Relaxed structures from a DFT study of the reaction MoCl5 → MoCl4* + Cl* (dissociative adsorption) on monolayer h-BN

They can include metastable forms, forms that only their symmetry keeps from distorting, and reference structures, such as a clean host or a free molecule. Many lattices were held, and may come from another functional. Learned potentials proposed many of the starting structures, and made any amorphous part.

A slab (25 B, 5 Cl, 1 Mo and 25 N atoms, net moment 1 μB), relaxed in r2SCAN+rVV10 with the first atom held:
56
Lattice="12.5026 0 0 -6.2513 10.8276 0 0 0 20" pbc="T T F"
B 0 1.444 6.028
N 1.249 0.723 6.037
N 11.251 0.723 6.02
N -0.001 2.888 6.04
N 2.5 2.889 6.04
B 1.251 3.61 6.045
B 5 10.107 6.048
N 3.75 0.723 6.082
N 6.25 0.723 6.102
N 8.751 0.723 6.079
B 2.5 1.445 6.056
B 5 1.445 6.095
B 7.501 1.445 6.097
B 10.001 1.444 6.056
N 5 2.889 6.094
N 7.501 2.889 6.102
N 10.002 2.888 6.07
B -1.251 3.61 6.051
B 3.75 3.61 6.073
B 6.25 3.61 6.103
B 8.751 3.61 6.093
N -1.251 5.054 6.052
N 1.25 5.054 6.054
N 3.75 5.054 6.08
N 6.25 5.054 6.103
N 8.751 5.054 6.097
B -2.502 5.776 6.082
B 0 5.776 6.061
B 2.5 5.775 6.073
B 5 5.776 6.093
B 7.5 5.776 6.102
N -2.501 7.219 6.094
N -0.001 7.219 6.083
N 2.5 7.219 6.081
N 5 7.22 6.087
N 7.501 7.22 6.097
B -3.752 7.942 6.094
B -1.251 7.942 6.092
B 1.25 7.941 6.086
B 3.75 7.941 6.08
B 6.25 7.942 6.086
N -3.752 9.385 6.084
N -1.251 9.385 6.099
N 1.249 9.385 6.092
N 3.75 9.385 6.069
N 6.25 9.386 6.065
B -5.002 10.108 6.063
B -2.502 10.108 6.09
B -0.001 10.107 6.099
B 2.5 10.107 6.08
Cl 11.962 0.645 9.25
Cl -0.406 4.56 9.254
Cl 2.02 2.518 9.4
Mo -0.112 2.589 10.281
Cl 10.173 2.67 10.905
Cl 0.612 2.493 12.372

A slab (25 B, 5 Cl, 1 Mo and 25 N atoms, net moment 1 μB), relaxed in r2SCAN+rVV10 with the first atom held:
56
Lattice="12.5026 0 0 -6.2513 10.8276 0 0 0 20" pbc="T T F"
B 0 1.444 6.028
N 1.25 0.725 5.998
N 3.751 0.726 6.04
N 11.253 0.725 6.023
B 2.501 1.447 6.022
B 10.002 1.447 6.04
N 2.501 2.891 6.025
N 10.002 2.892 6.032
B -1.253 3.615 6.037
B 1.254 3.615 6.039
B 3.751 3.613 6.046
B 8.752 3.613 6.046
N -1.251 5.057 6.009
N 1.25 5.056 6.03
N 8.752 5.057 6.046
B -2.501 5.779 6.033
B 0 5.779 6.031
B 2.501 5.779 6.048
N -2.5 7.222 6.046
N 0 7.222 6.047
B -3.751 7.944 6.049
N -3.751 9.388 6.042
N 6.252 9.388 6.039
B -5.001 10.109 6.025
B -2.501 10.11 6.046
B 5.001 10.109 6.039
N 6.252 0.726 6.061
N 8.753 0.726 6.055
B 5.001 1.448 6.053
B 7.502 1.448 6.059
N 0.001 2.891 6.071
N 5.001 2.891 6.053
N 7.502 2.891 6.056
B 6.251 3.613 6.058
N 3.751 5.057 6.054
N 6.251 5.057 6.06
B 5.001 5.779 6.06
B 7.502 5.779 6.055
N 2.501 7.222 6.056
N 5.001 7.222 6.059
N 7.502 7.222 6.053
B -1.25 7.944 6.05
B 1.251 7.944 6.056
B 3.751 7.944 6.057
B 6.251 7.944 6.052
N -1.25 9.388 6.055
N 1.251 9.388 6.061
N 3.751 9.388 6.053
B 0 10.11 6.06
B 2.501 10.11 6.058
Cl 1.32 1.057 9.305
Cl 10.811 1.804 9.325
Cl 2.075 4.064 9.323
Cl -0.934 4.813 9.313
Mo 0.192 2.933 9.943
Cl 0.196 2.925 12.131

A slab (25 B, 5 Cl, 1 Mo and 25 N atoms, net moment 1 μB), relaxed in r2SCAN+rVV10 with the first atom held:
56
Lattice="12.5026 0 0 -6.2513 10.8276 0 0 0 20" pbc="T T F"
B 0 1.444 6.028
N 1.25 0.725 6.041
N 8.752 0.725 6.028
N 11.253 0.725 5.992
B 2.501 1.447 6.047
B 7.502 1.447 6.04
B 10.002 1.447 6
N 2.501 2.891 6.031
N 7.502 2.891 6.034
N 10.002 2.89 5.983
B -1.253 3.614 6.009
B 1.253 3.614 6.037
B 3.751 3.613 6.045
B 6.252 3.612 6.048
B 8.752 3.613 6.013
N -1.25 5.056 6.007
N 1.251 5.056 6.022
N 3.751 5.056 6.049
N 8.752 5.056 6.028
B -2.501 5.778 6.029
B 0 5.778 6.026
B 2.501 5.778 6.043
B 7.502 5.778 6.048
N -2.5 7.222 6.048
N 0 7.221 6.045
N 3.751 9.387 6.042
N 6.251 9.387 6.048
B 2.501 10.109 6.043
B 5.001 10.109 6.027
N 3.75 0.725 6.059
N 6.252 0.725 6.056
B 5.001 1.447 6.056
N -0.001 2.891 6.057
N 5.001 2.891 6.053
N 6.252 5.056 6.053
B 5.001 5.778 6.056
N 2.501 7.222 6.052
N 5.001 7.222 6.057
N 7.502 7.222 6.057
B -3.75 7.943 6.056
B -1.25 7.943 6.052
B 1.25 7.943 6.052
B 3.751 7.943 6.053
B 6.252 7.943 6.056
N -3.751 9.387 6.059
N -1.25 9.387 6.062
N 1.251 9.387 6.055
B -5.001 10.109 6.051
B -2.5 10.109 6.062
B 0 10.109 6.058
Cl 11.712 0.873 9.315
Cl 10.03 3.477 9.302
Cl 0.139 5.145 9.295
Cl 1.822 2.54 9.374
Mo -0.334 3.013 9.95
Cl -0.363 3.029 12.139

A slab (25 B, 5 Cl, 1 Mo and 25 N atoms, net moment 1 μB), relaxed in r2SCAN+rVV10 with the first atom held:
56
Lattice="12.5026 0 0 -6.2513 10.8276 0 0 0 20" pbc="T T F"
B 0 1.444 6.028
N 1.25 0.724 6.038
N 8.752 0.724 6.045
N 11.253 0.724 6.016
B 2.501 1.446 6.035
B 10.002 1.445 6.025
N -0.001 2.891 6.028
N 2.501 2.889 6.01
N 5.001 2.889 6.049
N 7.502 2.889 6.048
N 10.002 2.889 6.011
B -1.252 3.612 6.009
B 1.253 3.612 6.014
B 3.751 3.611 6.034
B 8.752 3.611 6.031
N -1.25 5.055 6.011
N 1.251 5.055 6.011
N 3.751 5.055 6.042
N 8.752 5.055 6.033
B -2.501 5.777 6.032
B 0 5.778 6.018
B 2.501 5.777 6.036
B 7.502 5.777 6.049
N -2.5 7.22 6.048
N 0 7.22 6.031
N 2.501 7.22 6.048
B -1.25 7.942 6.047
B 1.25 7.942 6.046
B 5.001 10.108 6.04
N 3.751 0.724 6.052
N 6.252 0.724 6.057
B 5.001 1.446 6.053
B 7.502 1.446 6.051
B 6.252 3.611 6.051
N 6.251 5.055 6.053
B 5.001 5.777 6.052
N 5.001 7.22 6.056
N 7.502 7.22 6.056
B -3.751 7.942 6.056
B 3.751 7.942 6.054
B 6.251 7.942 6.057
N -3.751 9.386 6.057
N -1.25 9.386 6.057
N 1.251 9.386 6.055
N 3.751 9.386 6.051
N 6.251 9.386 6.053
B -5.001 10.108 6.051
B -2.5 10.108 6.057
B 0 10.108 6.057
B 2.501 10.108 6.051
Cl 11.423 1.573 9.313
Cl 1.651 3.035 9.308
Cl 9.97 4.305 9.282
Cl 0.194 5.765 9.304
Mo -0.445 3.669 9.944
Cl -0.455 3.68 12.131
